Relaxed surfaces of ScMoSi (P-62m)

Miller indices refer to the conventional cell with roughly a = 6.9 Å, c = 3.6 Å. A slab's termination, or an adsorbate's site, needn't be the most stable one. Unless it was free, the lattice is the bulk crystal's, which may come from another functional.

A (11-20) slab (18 Mo, 18 Sc and 18 Si atoms, net moment 10.2 μB), relaxed in r2SCAN with the first 18 atoms held:
54
Lattice="7.1761 0 0 0 12.0906 0 0 0 24.5758" pbc="T T F"
Mo 1.794 6.045 10.94
Mo 5.382 6.045 10.94
Sc 0 3.648 11.353
Sc 3.588 3.648 11.353
Sc 0 8.442 11.353
Sc 3.588 8.442 11.353
Sc 0 0 12.015
Sc 3.588 0 12.015
Si 1.794 2.015 12.737
Si 5.382 2.015 12.737
Si 0 6.045 12.737
Si 3.588 6.045 12.737
Si 1.794 10.075 12.737
Si 5.382 10.075 12.737
Mo 1.794 4.489 13.636
Mo 5.382 4.489 13.636
Mo 1.794 7.601 13.636
Mo 5.382 7.601 13.636
Mo 5.38 -0.001 7.465
Mo 1.796 0.001 7.894
Sc 3.696 2.37 7.932
Sc 7.068 2.37 7.932
Sc 3.697 9.718 7.934
Sc 7.067 9.717 7.933
Sc 0.016 6.046 8.71
Sc 3.572 6.045 8.71
Si 1.794 4.021 9.237
Si 1.794 8.07 9.24
Si 5.382 4.067 9.262
Si 5.382 8.021 9.259
Si 3.792 12.088 9.327
Si 6.972 12.088 9.325
Mo 1.793 1.491 9.912
Mo 1.794 10.594 9.919
Mo 5.383 1.62 10.177
Mo 5.382 10.466 10.183
Sc 0.003 9.664 14.714
Sc 3.585 9.663 14.715
Sc 0.006 2.321 14.785
Sc 3.582 2.32 14.784
Mo 1.794 11.962 14.76
Mo 5.382 11.961 14.75
Sc 0 6.075 15.523
Sc 3.588 6.076 15.522
Si 1.795 3.937 16.045
Si 5.382 3.943 16.046
Si 1.793 8.189 16.123
Si 5.383 8.19 16.119
Si 0 0.234 16.687
Si 3.588 0.234 16.69
Mo 1.795 10.647 16.734
Mo 5.382 10.649 16.727
Mo 1.793 1.846 17.191
Mo 5.383 1.847 17.184

A (10-10) slab (6 Mo, 6 Sc and 6 Si atoms, net moment 3.9 μB), relaxed in r2SCAN:
18
Lattice="3.588 0 0 0 6.9805 0 0 0 25.7391" pbc="T T F"
Sc 0 4.84 7.557
Si 1.794 0.106 7.966
Mo 1.794 2.552 8.328
Si 0 3.482 9.843
Mo 1.794 5.269 9.758
Sc 0 0.748 9.911
Mo 1.794 2.604 11.397
Si 1.794 6.955 11.872
Sc 0 4.856 12.228
Sc 0 1.366 13.511
Si 1.794 3.465 13.867
Mo 1.794 6.094 14.342
Sc 0 4.238 15.828
Si 0 6.972 15.896
Mo 1.794 1.779 15.981
Mo 1.794 6.042 17.411
Si 1.794 3.596 17.774
Sc 0 1.35 18.182

A (11-21) slab (15 Mo, 15 Sc and 15 Si atoms, net moment 13.8 μB), relaxed in r2SCAN with the first 13 atoms held:
45
Lattice="7.8487 0 0 -1.4639 7.7109 0 0 0 26.1583" pbc="T T F"
Si 3.281 3.962 11.203
Mo 4.9 5.918 11.166
Si 7.205 2.382 12.454
Si 0.997 7.523 12.454
Sc 5.154 0.504 12.713
Sc -0.466 5.158 12.713
Mo 4.9 3.477 13.098
Mo 2.503 5.462 13.098
Sc 2.05 2.476 13.187
Mo 0.155 0.188 13.667
Si 4.921 5.943 13.705
Si 4.101 1.793 14.956
Si 0.997 4.363 14.956
Si 5.5 3.321 7.512
Si 2.237 6.023 7.512
Sc 4.077 1.071 7.79
Sc 0.291 4.205 7.79
Mo 7.156 1.415 8.195
Sc 5.109 6.17 8.232
Mo 0.055 7.295 8.195
Mo 3.306 3.993 8.599
Si 1.708 2.062 8.679
Si 5.583 0.394 9.949
Si -0.654 5.558 9.949
Sc 5.759 3.157 10.231
Sc 2.027 6.247 10.231
Mo 3.252 1.494 10.611
Mo 0.861 3.473 10.611
Sc 0.421 0.509 10.735
Sc 6.778 2.499 15.215
Sc 1.191 7.125 15.215
Mo 6.544 5.453 15.641
Mo 4.137 7.446 15.641
Sc 3.69 4.457 15.714
Si 0.167 0.202 16.128
Mo 1.786 2.157 16.179
Si 5.759 3.766 17.611
Si 2.625 6.36 17.611
Sc 4.263 1.399 17.665
Sc 0.579 4.449 17.665
Mo 7.341 1.723 17.988
Mo 0.323 7.533 17.988
Sc 5.391 6.51 18.128
Mo 3.436 4.149 18.505
Si 1.849 2.233 18.774

A (0001) slab (9 Mo, 9 Sc and 9 Si atoms, net moment 6.6 μB), relaxed in r2SCAN with the first 9 atoms held:
27
Lattice="6.9805 0 0 -3.4902 6.0453 0 0 0 23.8701" pbc="T T F"
Si 0 0 11.038
Sc 2.768 0 11.038
Sc -1.384 2.397 11.038
Sc 2.106 3.648 11.038
Mo 5.184 0 12.832
Mo 0.898 1.556 12.832
Si 3.49 2.015 12.832
Si 0 4.03 12.832
Mo -2.592 4.489 12.832
Si 0 0 7.511
Sc 2.72 0 7.674
Sc -1.36 2.355 7.674
Sc 2.13 3.69 7.674
Si 3.49 2.015 9.221
Si 0 4.03 9.221
Mo 5.166 0 9.257
Mo 0.907 1.572 9.257
Mo -2.583 4.474 9.257
Si 0 0 14.614
Sc 2.794 0 14.589
Sc -1.397 2.42 14.589
Sc 2.093 3.625 14.589
Mo 5.109 0 16.326
Mo 0.936 1.621 16.326
Mo -2.555 4.425 16.326
Si 3.49 2.015 16.458
Si 0 4.03 16.458

A (20-21) slab (30 Mo, 30 Sc and 30 Si atoms, net moment 20.8 μB), relaxed in r2SCAN with the first 28 atoms held:
90
Lattice="10.0112 0 0 -4.8673 13.0851 0 0 0 26.4585" pbc="T T F"
Si 1.424 4.254 11.303
Si -1.009 10.796 11.303
Sc -1.33 4.705 11.396
Sc -3.764 11.248 11.396
Mo 5.803 4.076 12.073
Mo 3.37 10.618 12.073
Si 1.424 0.53 12.844
Sc 3.214 2.672 12.751
Si -1.009 7.072 12.844
Sc 0.78 9.215 12.751
Sc 8.681 0.276 13.229
Mo 0.244 2.856 13.195
Si 7.716 2.87 13.229
Sc 6.247 6.819 13.229
Mo -2.19 9.398 13.195
Si 5.282 9.413 13.229
Mo 5.803 1.2 13.264
Mo 3.37 7.743 13.264
Si 3.996 5.21 13.615
Si 1.563 11.753 13.615
Sc 1.241 5.662 13.708
Sc -1.192 12.205 13.708
Mo -1.636 5.033 14.385
Mo -4.07 11.575 14.385
Sc 5.786 3.629 15.062
Sc 3.352 10.171 15.062
Si 3.996 1.486 15.156
Si 1.563 8.029 15.156
Mo -1.906 8.24 7.671
Sc 5.53 7.218 8.218
Sc 8.056 0.709 8.253
Si 3.594 5.135 8.286
Si 1.277 11.747 8.258
Si 2.35 1.094 8.468
Si 0.266 7.507 8.571
Sc -1.397 11.35 8.603
Sc 0.985 4.832 8.663
Mo -1.825 6.047 8.658
Mo 2.708 7.431 8.702
Mo -4.185 12.321 8.801
Mo 4.842 0.779 8.874
Si 8.604 3.435 8.906
Si 6.357 9.752 8.854
Sc 5.963 3.771 9.111
Sc 3.59 10.308 9.063
Mo 3.235 3.143 9.705
Mo 0.821 9.683 9.681
Sc 0.595 1.782 10.432
Si 6.42 6.129 10.536
Sc -1.775 8.3 10.498
Si 3.999 12.653 10.546
Mo 3.337 0.238 10.733
Mo 7.673 1.898 10.807
Mo 5.196 8.447 10.854
Si 5.166 1.985 10.996
Sc 3.665 5.87 10.95
Mo 0.796 6.789 10.967
Si 2.676 8.49 10.952
Sc 1.277 12.379 10.984
Sc 1.241 1.246 15.494
Mo 2.808 3.817 15.492
Si 0.262 3.859 15.507
Sc -1.191 7.731 15.496
Si -2.197 10.424 15.466
Mo 5.985 8.717 15.6
Mo 8.385 2.176 15.655
Mo 0.317 10.295 15.719
Si 6.573 6.169 15.926
Si 4.126 12.711 15.903
Sc 6.239 0.171 15.997
Sc 3.776 6.639 15.966
Mo 0.937 5.988 16.778
Mo -1.551 12.538 16.78
Sc -4.051 11.17 17.326
Sc -1.561 4.704 17.402
Si 6.638 2.709 17.535
Si 4.297 8.966 17.634
Mo -1.134 9.74 17.592
Mo 3 11.274 17.656
Sc 3.91 2.17 17.804
Mo 0.891 2.996 17.756
Mo 5.259 4.961 17.792
Sc 1.562 8.726 17.829
Si 2.721 4.655 17.91
Si 0.536 11.629 17.974
Si 1.69 0.69 18.181
Sc 8.752 0.967 18.232
Si -0.672 7.286 18.213
Sc 6.582 7.576 18.229
Mo 3.91 6.67 18.773

A (10-11) slab (12 Mo, 12 Sc and 12 Si atoms, net moment 8.9 μB), relaxed in r2SCAN with the first 14 atoms held:
36
Lattice="6.9805 0 0 3.4902 7.0299 0 0 0 26.9226" pbc="T T F"
Mo 0.898 1.409 11.33
Si 3.49 1.014 11.564
Sc 2.768 3.663 12.078
Si 6.98 3.663 12.078
Si 3.49 6.311 12.592
Mo 7.879 5.917 12.827
Sc 5.597 1.601 13.302
Mo 5.184 4.578 13.621
Sc 2.106 0.525 13.94
Mo 7.879 3.24 14.415
Si 3.49 2.845 14.649
Sc 2.768 5.494 15.164
Si 6.98 5.494 15.164
Si 6.98 1.113 15.678
Mo 5.514 0.546 7.732
Sc 5.588 3.783 7.878
Si 6.904 6.18 8.341
Mo 4.209 6.593 8.389
Sc 2.857 1.786 9.043
Si 7.134 1.928 9.002
Si 3.46 4.434 9.462
Mo 7.894 4.189 9.668
Sc 9.04 6.794 10.338
Mo 5.217 2.704 10.497
Sc 5.57 5.725 10.838
Mo 4.383 0.724 15.901
Sc 5.567 3.447 16.373
Mo 5.187 6.427 16.694
Sc 2.071 2.343 16.993
Mo 7.885 5.013 17.522
Si 3.432 4.694 17.807
Sc 6.271 0.307 18.146
Si 3.548 0.292 18.227
Mo 4.474 2.611 18.849
Si 6.868 3.056 18.763
Sc 5.585 5.302 19.266

A (10-12) slab (18 Mo, 18 Sc and 18 Si atoms, net moment 5.8 μB), relaxed in r2SCAN:
54
Lattice="6.9805 0 0 0 12.6117 0 0 0 24.8633" pbc="T T F"
Si 3.43 2.158 7.574
Sc 2.202 9.101 7.634
Mo 0.949 1.318 7.843
Mo 5.123 0.557 8.243
Si 3.547 6.851 8.213
Sc 6.248 6.845 8.273
Si 3.446 11.267 8.634
Mo 0.902 11.806 8.701
Sc 2.201 4.444 8.885
Si 6.957 9.262 9.105
Sc 5.523 3.269 9.222
Mo 4.424 8.93 9.367
Mo 1.692 7.335 9.8
Sc 2.804 1.035 10
Si 6.888 1.054 10.054
Si 0.025 5.322 10.328
Mo 4.413 5.842 10.316
Sc 5.531 11.332 10.578
Sc 2.112 10.166 10.857
Si 3.498 3.483 11.045
Mo 0.921 3.023 11.169
Sc 6.286 7.846 11.473
Si 3.495 7.857 11.52
Mo 5.129 1.532 11.678
Mo 0.905 0.012 12.075
Sc 2.112 5.537 12.243
Si 3.474 12.207 12.224
Sc 5.603 4.342 12.62
Si 6.965 10.284 12.639
Mo 4.395 9.867 12.789
Mo 1.639 8.346 13.186
Si 0.005 2.022 13.343
Sc 2.796 2.033 13.391
Mo 4.411 6.856 13.694
Si 0.008 6.396 13.818
Sc 5.602 12.324 14.006
Sc 2.041 11.158 14.285
Mo 0.923 4.036 14.547
Si 3.515 4.556 14.535
Si 3.398 8.825 14.81
Sc 6.295 8.844 14.863
Mo 5.182 2.543 15.063
Mo 0.934 0.949 15.496
Sc 2.032 6.61 15.642
Si 3.467 0.616 15.759
Sc 5.692 5.435 15.978
Mo 4.392 10.684 16.162
Si 6.936 11.223 16.229
Sc 2.758 3.034 16.59
Mo 1.633 9.322 16.621
Si 0.056 3.028 16.651
Mo 4.439 8.561 17.02
Sc 5.693 0.778 17.23
Si 6.92 7.721 17.289

A (30-31) slab (18 Mo, 18 Sc and 18 Si atoms, net moment 10.1 μB), relaxed in r2SCAN with the first 21 atoms held:
54
Lattice="6.9805 0 0 3.4902 12.3455 0 0 0 25.4418" pbc="T T F"
Mo 1.693 1.732 10.964
Si 6.98 5.848 10.964
Si 3.49 9.963 10.964
Mo 4.389 5.623 11.364
Sc 9.087 7.599 11.51
Si 3.49 3.297 11.842
Sc 6.258 3.297 11.842
Sc 5.597 11.34 12.175
Mo 4.389 0.97 12.321
Si 6.98 0.746 12.721
Mo 1.693 4.861 12.721
Si 6.98 8.976 12.721
Mo 4.389 8.751 13.121
Sc 9.087 10.727 13.266
Si 3.49 6.425 13.599
Sc 6.258 6.425 13.599
Sc 2.106 2.123 13.932
Mo 4.389 4.099 14.078
Si 6.98 3.874 14.478
Mo 8.674 7.989 14.478
Si 6.98 12.104 14.478
Si 3.413 11.724 7.576
Sc 2.081 1.332 8.135
Si 6.653 9.242 8.218
Mo 7.964 11.4 8.202
Sc 2.892 9.218 8.36
Sc 5.588 5.111 8.761
Mo 7.857 7.152 8.948
Mo 5.133 11.032 9.13
Si 6.889 2.72 9.221
Si 3.33 6.675 9.241
Mo 4.421 2.498 9.646
Sc 2.072 4.376 9.78
Si 3.459 0.229 10.129
Sc 6.284 0.208 10.136
Mo 7.907 10.225 10.311
Sc 5.534 8.198 10.453
Mo 4.406 11.855 14.842
Sc 5.546 1.454 14.911
Si 3.446 9.604 15.246
Sc 6.275 9.606 15.228
Sc 2.089 5.274 15.691
Mo 4.361 7.396 15.881
Si 6.88 7.095 16.177
Si 3.603 2.925 16.341
Mo 8.728 11.086 16.347
Mo 7.598 2.421 16.663
Sc 5.624 4.715 16.689
Sc 2.89 0.378 17.046
Sc 9.01 8.382 17.346
Si 3.747 12.212 17.257
Mo 4.582 9.743 17.39
Mo 5.65 1.835 17.617
Si 6.956 10.242 17.807

A (21-31) slab (18 Mo, 18 Sc and 18 Si atoms, net moment 10 μB), relaxed in r2SCAN with the first 23 atoms held:
54
Lattice="7.8487 0 0 0.1764 10.0096 0 0 0 26.1711" pbc="T T F"
Si 6.385 0.164 10.983
Mo 6.54 7.635 11.012
Si 4.101 3.925 11.305
Sc 3.69 6.687 11.349
Sc 6.794 4.659 11.382
Sc 2.638 1.699 12.147
Mo 5.607 2.091 12.443
Mo 1.796 4.592 12.386
Si 2.637 8.957 12.589
Mo 0.155 0.169 12.939
Si 0.176 2.708 12.911
Si 5.741 6.468 13.232
Sc 0.586 7.203 13.31
Sc 5.33 9.23 13.276
Sc 4.278 4.243 14.074
Mo 3.436 7.135 14.313
Mo 7.247 4.634 14.37
Si 4.101 1.491 14.517
Si 1.817 5.251 14.838
Mo 1.796 2.712 14.867
Sc 6.794 1.764 15.203
Si 7.381 9.011 15.159
Sc 2.226 9.746 15.237
Si 1.022 8.72 7.523
Sc 0.318 1.447 7.69
Sc 3.693 9.599 7.701
Sc 7.423 6.579 8.36
Mo 6.641 9.469 8.572
Si 7.023 3.842 8.733
Mo 2.587 6.97 8.689
Si 4.989 7.632 8.982
Mo 4.827 5.152 9.152
Si 2.407 1.348 9.418
Sc 5.109 2.062 9.475
Sc 2.017 4.136 9.465
Sc 1.193 9.146 10.255
Mo 0.125 2.042 10.42
Mo 4.175 9.536 10.487
Si 1.017 6.403 10.658
Sc 5.903 6.834 15.907
Mo 1.052 7.036 16.376
Mo 5.084 9.845 16.546
Si 5.683 4.078 16.558
Si 3.391 7.862 16.731
Mo 3.423 5.433 16.764
Sc 3.498 2.504 17.084
Sc 0.531 4.231 17.078
Si 0.952 1.523 17.254
Mo 6.079 1.553 17.85
Sc 7.737 9.184 17.927
Mo 3.164 9.879 18.046
Si 7.272 6.575 18.181
Mo 4.977 7.268 18.503
Si 5.352 9.629 19.184

A (21-30) slab (15 Mo, 15 Sc and 15 Si atoms, net moment 14.8 μB), relaxed in r2SCAN with the first 18 atoms held:
45
Lattice="3.588 0 0 0 18.4687 0 0 0 27.0279" pbc="T T F"
Si 0 1.319 11.547
Sc 0 10.007 12.02
Sc 0 13.715 11.98
Mo 1.794 3.017 12.135
Mo 1.794 7.576 12.067
Si 1.794 15.83 12.308
Mo 1.794 18.43 12.723
Sc 0 5.3 12.926
Si 1.794 11.873 13.07
Si 0 7.915 13.832
Sc 0 1.842 14.265
Sc 0 16.603 14.305
Mo 1.794 9.613 14.42
Mo 1.794 14.172 14.352
Si 1.794 3.958 14.593
Mo 1.794 6.557 15.008
Sc 0 11.896 15.211
Si 1.794 0 15.355
Mo 1.794 12.922 7.607
Sc 0 15.252 7.551
Sc 0 10.667 8.438
Si 1.794 17.217 8.648
Si 0 13.21 9.319
Mo 1.794 0.928 9.821
Sc 0 3.363 9.824
Mo 1.794 14.92 9.775
Sc 0 7.164 9.881
Si 1.794 9.245 10.028
Mo 1.794 11.851 10.422
Sc 0 17.179 10.703
Si 1.794 5.277 10.794
Si 0 14.489 16.1
Sc 0 4.625 16.533
Sc 0 8.438 16.554
Mo 1.794 2.306 16.713
Si 1.794 10.655 16.794
Mo 1.794 16.147 16.785
Mo 1.794 13.116 17.242
Sc 0 0.089 17.413
Si 1.794 6.409 17.515
Si 0 2.661 18.539
Sc 0 15.013 18.708
Mo 1.794 4.376 18.885
Si 1.794 17.28 19.027
Mo 1.794 1.204 19.503

A (0001) slab (18 Mo, 18 Sc and 18 Si atoms, net moment 5.2 μB), relaxed in r2SCAN:
54
Lattice="6.9805 0 0 0 12.0906 0 0 0 25.6641" pbc="T T F"
Si 0.004 0.105 7.555
Sc 2.707 12.079 7.596
Sc 5.759 9.768 7.667
Sc 2.334 8.074 7.831
Mo 4.053 5.052 9.027
Si 3.433 2.011 9.132
Si 3.539 10.062 9.144
Mo 5.155 0.069 9.205
Mo 0.863 1.723 9.212
Si 6.923 4.052 9.159
Si 0.044 7.955 9.189
Mo 0.952 10.467 9.212
Mo 1.693 5.841 9.411
Mo 4.481 7.438 9.42
Si 6.979 0.049 10.93
Sc 2.783 0.013 10.972
Sc 5.529 2.48 10.997
Sc 5.639 9.675 11.006
Sc 2.091 3.619 11.072
Sc 6.247 6.003 11.089
Sc 2.107 8.416 11.063
Si 3.481 5.995 11.244
Mo 0.905 10.52 12.663
Mo 5.171 12.084 12.73
Mo 0.894 1.562 12.774
Si 3.494 2.009 12.826
Si 0.004 8.055 12.838
Si 3.486 10.064 12.788
Si 6.976 4.019 12.876
Mo 1.681 6.039 12.934
Mo 4.385 7.608 12.89
Mo 4.395 4.475 13.001
Si 6.972 12.041 14.42
Sc 5.597 2.371 14.601
Sc 5.581 9.664 14.592
Sc 2.757 12.049 14.575
Sc 2.149 3.63 14.658
Si 3.489 6.094 14.735
Sc 6.273 6.058 14.692
Sc 2.039 8.525 14.667
Mo 0.99 1.393 16.244
Mo 5.183 11.887 16.253
Si 3.534 1.91 16.475
Si 0.049 4.016 16.52
Mo 4.443 4.421 16.452
Mo 1.664 6.115 16.46
Mo 4.353 7.768 16.452
Si 6.923 8.057 16.532
Si 3.433 10.097 16.505
Mo 0.563 11.098 16.637
Sc 5.824 2.029 17.833
Sc 2.269 3.723 17.997
Sc 6.197 6.034 18.068
Si 3.494 6.151 18.109
